Relaxed structures: P6/mmm ThNi2(0001) on I4/mmm MoSi2(110)

4 cells of ThNi2(0001) on 3 of MoSi2(110), with [2-1-10] along [001]; the film is strained by −3.7% and −3.9% in the plane and +4.9% along its normal. The learned potential PET-MAD placed the film on the substrate, for up to three pairs of terminations. DFT then relaxed up to 6 Å on each side of the interface, with the rest of the substrate held and the rest of the film rigid, and the same atoms of each slab alone.

The interface (18 Mo, 32 Ni, 36 Si and 16 Th atoms), relaxed in r2SCAN+rVV10:
102
Lattice="-6.7666 3.9146 0 -0.0137 -7.8293 0 0 0 40.32" pbc="T T F"
Si -1.121 -7.18 6.87
Si -5.668 -4.551 6.872
Si -1.153 -4.551 6.872
Si -3.371 -3.265 6.87
Si -3.404 -0.636 6.872
Si -5.622 0.65 6.87
Mo -3.393 -5.867 6.954
Mo -5.644 -1.953 6.954
Mo -1.128 -1.953 6.954
Si -2.278 -6.518 9.098
Si -4.514 -5.224 9.099
Mo -6.779 -3.914 9.14
Mo -2.263 -3.914 9.14
Si -4.529 -2.603 9.098
Si -0.014 -2.603 9.098
Si -6.765 -1.309 9.099
Si -2.249 -1.309 9.099
Mo -4.514 0.001 9.14
Si -1.147 -4.561 11.365
Si -3.382 -3.268 11.365
Mo -5.648 -1.957 11.365
Mo -1.132 -1.957 11.365
Si -3.398 -0.646 11.365
Si -5.633 0.646 11.365
Si -1.117 0.646 11.365
Mo -3.383 1.957 11.365
Si -5.649 3.268 11.365
Mo -2.262 -3.911 13.612
Si -4.532 -2.605 13.622
Si -0.014 -2.601 13.622
Si -6.765 -1.313 13.621
Si -2.248 -1.31 13.622
Mo -4.517 -0.004 13.613
Mo 0 0 13.621
Si -2.261 1.308 13.629
Si -4.505 2.606 13.629
Si -1.143 -4.571 15.873
Si -3.392 -3.271 15.874
Mo -5.653 -1.967 15.866
Mo -1.127 -1.948 15.866
Si -3.388 -0.644 15.874
Si -1.104 0.639 15.944
Si -5.636 0.656 15.873
Mo -3.383 1.957 15.852
Si -5.662 3.276 15.944
Mo -2.26 -3.911 18.038
Mo -4.519 -0.004 18.038
Si -0.029 -2.671 18.12
Si -4.478 -2.557 18.121
Si -2.3 -1.358 18.121
Si -6.75 -1.244 18.12
Si -2.289 1.324 18.108
Si -4.476 2.59 18.108
Mo -6.766 3.914 18.235
Ni -1.174 -5.801 19.951
Ni -4.448 -3.912 19.951
Ni -1.161 -2.012 20.024
Ni -5.616 -1.905 20.024
Ni -2.329 -0.004 19.952
Ni -5.603 1.885 19.951
Ni -2.266 -3.914 20.565
Ni -4.511 -0.004 20.565
Th -6.779 -3.914 21.787
Th -3.389 -1.957 21.996
Th -6.772 0.001 21.993
Th -3.383 1.957 21.964
Ni -2.261 -3.911 23.949
Ni -1.139 -5.88 23.961
Ni -4.53 -3.921 23.962
Ni -5.654 -1.97 23.961
Ni -1.123 -1.943 23.961
Ni -4.516 -0.003 23.951
Ni -2.247 0.007 23.962
Ni -5.638 1.966 23.961
Th -3.395 -5.872 25.913
Th -6.778 -3.915 25.913
Th -3.388 -1.957 25.913
Th -6.771 0 25.913
Ni -1.138 -5.873 27.886
Ni -4.521 -3.916 27.886
Ni -2.263 -3.914 27.886
Ni -5.646 -1.956 27.886
Ni -1.131 -1.959 27.886
Ni -4.514 -0.001 27.886
Ni -2.256 0.001 27.886
Ni -5.639 1.958 27.886
Th -0.01 -3.913 29.787
Th -3.394 -1.956 29.787
Th -0.003 0.001 29.787
Th -3.387 1.958 29.787
Ni -1.132 -5.871 31.855
Ni -4.515 -3.914 31.855
Ni -2.256 -3.911 31.873
Ni -5.64 -1.954 31.873
Ni -1.125 -1.956 31.855
Ni -4.508 0.001 31.855
Ni -2.249 0.004 31.873
Ni -5.633 1.961 31.873
Th -3.392 -5.869 33.529
Th -6.775 -3.911 33.529
Th -3.385 -1.954 33.529
Th -6.769 0.003 33.529

The strained slab of P6/mmm ThNi2(0001) alone (32 Ni and 16 Th atoms), relaxed in r2SCAN+rVV10:
48
Lattice="-6.7666 3.9146 0 -0.0137 -7.8293 0 0 0 26.88" pbc="T T F"
Ni -0.073 -5.296 6.643
Ni -0.064 -2.533 6.643
Ni -2.246 -1.261 6.634
Ni -2.241 1.262 6.632
Ni -4.629 2.64 6.649
Ni -4.636 -2.643 6.652
Ni -2.313 -3.916 6.76
Ni -4.567 0.002 6.76
Th -0.029 0.001 8.092
Th -0.008 -3.914 8.703
Th -3.403 -1.963 8.704
Th -3.395 1.965 8.703
Ni -1.133 -5.89 10.613
Ni -4.556 -3.913 10.62
Ni -5.666 -1.976 10.618
Ni -1.125 -1.934 10.613
Ni -2.233 0.003 10.608
Ni -5.658 1.979 10.619
Ni -2.271 -3.91 10.77
Ni -4.516 0 10.77
Th -0.019 -7.825 12.595
Th -3.402 -5.868 12.595
Th -0.012 -3.91 12.595
Th -3.395 -1.953 12.595
Ni -1.145 -5.869 14.568
Ni -4.528 -3.912 14.568
Ni -2.27 -3.91 14.568
Ni -5.653 -1.952 14.568
Ni -1.138 -1.954 14.568
Ni -4.521 0.003 14.568
Ni -2.263 0.005 14.568
Ni -5.647 1.962 14.568
Th -0.018 -3.909 16.469
Th -3.401 -1.952 16.469
Th -0.011 0.005 16.469
Th -3.394 1.963 16.469
Ni -1.139 -5.867 18.538
Ni -4.523 -3.91 18.538
Ni -1.132 -1.952 18.538
Ni -4.516 0.005 18.538
Ni -2.264 -3.907 18.555
Ni -5.647 -1.949 18.555
Ni -2.257 0.008 18.555
Ni -5.64 1.965 18.555
Th -0.016 -7.822 20.211
Th -3.4 -5.865 20.211
Th -0.009 -3.907 20.211
Th -3.393 -1.95 20.211

The interface (18 Mo, 32 Ni, 36 Si and 16 Th atoms), relaxed in r2SCAN+rVV10:
102
Lattice="-6.7666 3.9146 0 -0.0137 -7.8293 0 0 0 40.96" pbc="T T F"
Si -1.121 -7.18 6.778
Si -5.668 -4.551 6.781
Si -1.153 -4.551 6.781
Si -3.371 -3.265 6.778
Si -3.404 -0.636 6.781
Si -5.622 0.65 6.778
Mo -3.393 -5.867 6.863
Mo -5.644 -1.953 6.863
Mo -1.128 -1.953 6.863
Si -2.278 -6.518 9.007
Si -4.514 -5.224 9.007
Mo -6.779 -3.914 9.048
Mo -2.263 -3.914 9.048
Si -4.529 -2.603 9.007
Si -0.014 -2.603 9.007
Si -6.765 -1.309 9.007
Si -2.249 -1.309 9.007
Mo -4.514 0.001 9.048
Si -1.147 -4.561 11.273
Si -3.382 -3.268 11.273
Mo -5.648 -1.957 11.273
Mo -1.132 -1.957 11.273
Si -3.398 -0.646 11.273
Si -5.633 0.646 11.273
Si -1.117 0.646 11.273
Mo -3.383 1.957 11.273
Si -5.649 3.268 11.273
Mo -2.264 -3.915 13.517
Si -4.524 -2.608 13.511
Si -0.014 -2.603 13.54
Si -6.77 -1.308 13.511
Si -2.247 -1.311 13.541
Mo -4.514 0 13.528
Si -2.266 1.309 13.54
Si -4.5 2.601 13.54
Mo -6.766 3.913 13.528
Mo -5.647 -1.958 15.725
Si -1.166 -4.551 15.788
Si -3.357 -3.283 15.784
Mo -1.128 -1.956 15.791
Si -3.379 -0.644 15.813
Si -1.133 0.642 15.817
Si -5.637 0.662 15.817
Mo -3.383 1.952 15.791
Si -5.642 3.25 15.814
Si -4.555 -2.589 17.856
Si -6.73 -1.332 17.868
Mo -6.768 -3.903 17.974
Mo -2.263 -3.916 18.023
Mo -4.519 -0.018 17.973
Si -2.252 -6.527 18.15
Si -4.529 -5.206 18.131
Si -2.272 -1.309 18.129
Si -6.76 1.288 18.154
Th -0.591 -4.884 20.602
Th -3.977 -2.926 20.598
Th -0.645 -1.048 20.729
Th -3.937 1.083 20.727
Ni -1.709 -6.842 22.636
Ni -2.852 -4.881 22.578
Ni -6.227 -2.915 22.555
Ni -1.728 -2.926 22.579
Ni -5.105 -0.974 22.558
Ni -2.858 -0.954 22.627
Ni -6.223 0.979 22.637
Ni -5.112 2.954 22.631
Th -0.594 -4.882 24.569
Th -3.977 -2.924 24.568
Th -0.581 -0.96 24.584
Th -3.976 0.983 24.584
Ni -2.851 -4.881 26.543
Ni -6.234 -2.923 26.543
Ni -1.719 -2.925 26.543
Ni -5.102 -0.968 26.543
Ni -2.844 -0.966 26.543
Ni -6.227 0.991 26.543
Ni -1.712 0.989 26.543
Ni -5.095 2.946 26.543
Th -0.593 -4.882 28.515
Th -3.976 -2.924 28.515
Th -0.586 -0.967 28.515
Th -3.969 0.99 28.515
Ni -2.849 -4.883 30.426
Ni -6.232 -2.926 30.426
Ni -1.717 -2.929 30.419
Ni -5.101 -0.972 30.419
Ni -2.842 -0.969 30.426
Ni -6.226 0.988 30.426
Ni -1.711 0.986 30.419
Ni -5.094 2.943 30.419
Th -0.586 -4.881 32.462
Th -3.969 -2.923 32.462
Th -0.579 -0.966 32.462
Th -3.962 0.991 32.462
Ni -2.845 -4.886 34.273
Ni -6.229 -2.929 34.273
Ni -1.715 -2.93 34.276
Ni -5.098 -0.973 34.276
Ni -2.839 -0.972 34.273
Ni -6.222 0.986 34.273
Ni -1.708 0.984 34.276
Ni -5.091 2.942 34.276

The strained slab of P6/mmm ThNi2(0001) alone (32 Ni and 16 Th atoms), relaxed in r2SCAN+rVV10:
48
Lattice="-6.7666 3.9146 0 -0.0137 -7.8293 0 0 0 26.88" pbc="T T F"
Th -0.587 -4.885 6.725
Th -3.966 -2.936 6.727
Th -0.575 -0.977 6.725
Th -3.963 0.988 6.725
Ni -2.844 -4.889 8.435
Ni -6.226 -2.928 8.415
Ni -1.713 -2.932 8.422
Ni -5.093 -0.974 8.413
Ni -2.836 -0.971 8.413
Ni -6.221 0.983 8.428
Ni -1.703 0.983 8.412
Ni -5.089 2.939 8.424
Th -0.587 -4.887 10.462
Th -3.971 -2.929 10.46
Th -0.58 -0.972 10.458
Th -3.964 0.985 10.461
Ni -2.845 -4.884 12.425
Ni -6.228 -2.926 12.425
Ni -1.713 -2.928 12.425
Ni -5.097 -0.971 12.425
Ni -2.838 -0.969 12.425
Ni -6.222 0.988 12.425
Ni -1.706 0.986 12.425
Ni -5.09 2.943 12.425
Th -0.587 -4.885 14.396
Th -3.971 -2.927 14.396
Th -0.58 -0.97 14.396
Th -3.964 0.987 14.396
Ni -2.843 -4.886 16.308
Ni -6.227 -2.929 16.308
Ni -1.712 -2.932 16.3
Ni -5.095 -0.975 16.3
Ni -2.837 -0.972 16.308
Ni -6.22 0.985 16.308
Ni -1.705 0.983 16.3
Ni -5.088 2.94 16.3
Th -0.58 -4.884 18.344
Th -3.964 -2.926 18.344
Th -0.574 -0.969 18.344
Th -3.957 0.988 18.344
Ni -2.84 -4.889 20.155
Ni -6.223 -2.932 20.155
Ni -1.709 -2.933 20.158
Ni -5.092 -0.976 20.158
Ni -2.833 -0.975 20.155
Ni -6.216 0.983 20.155
Ni -1.702 0.981 20.158
Ni -5.085 2.939 20.158
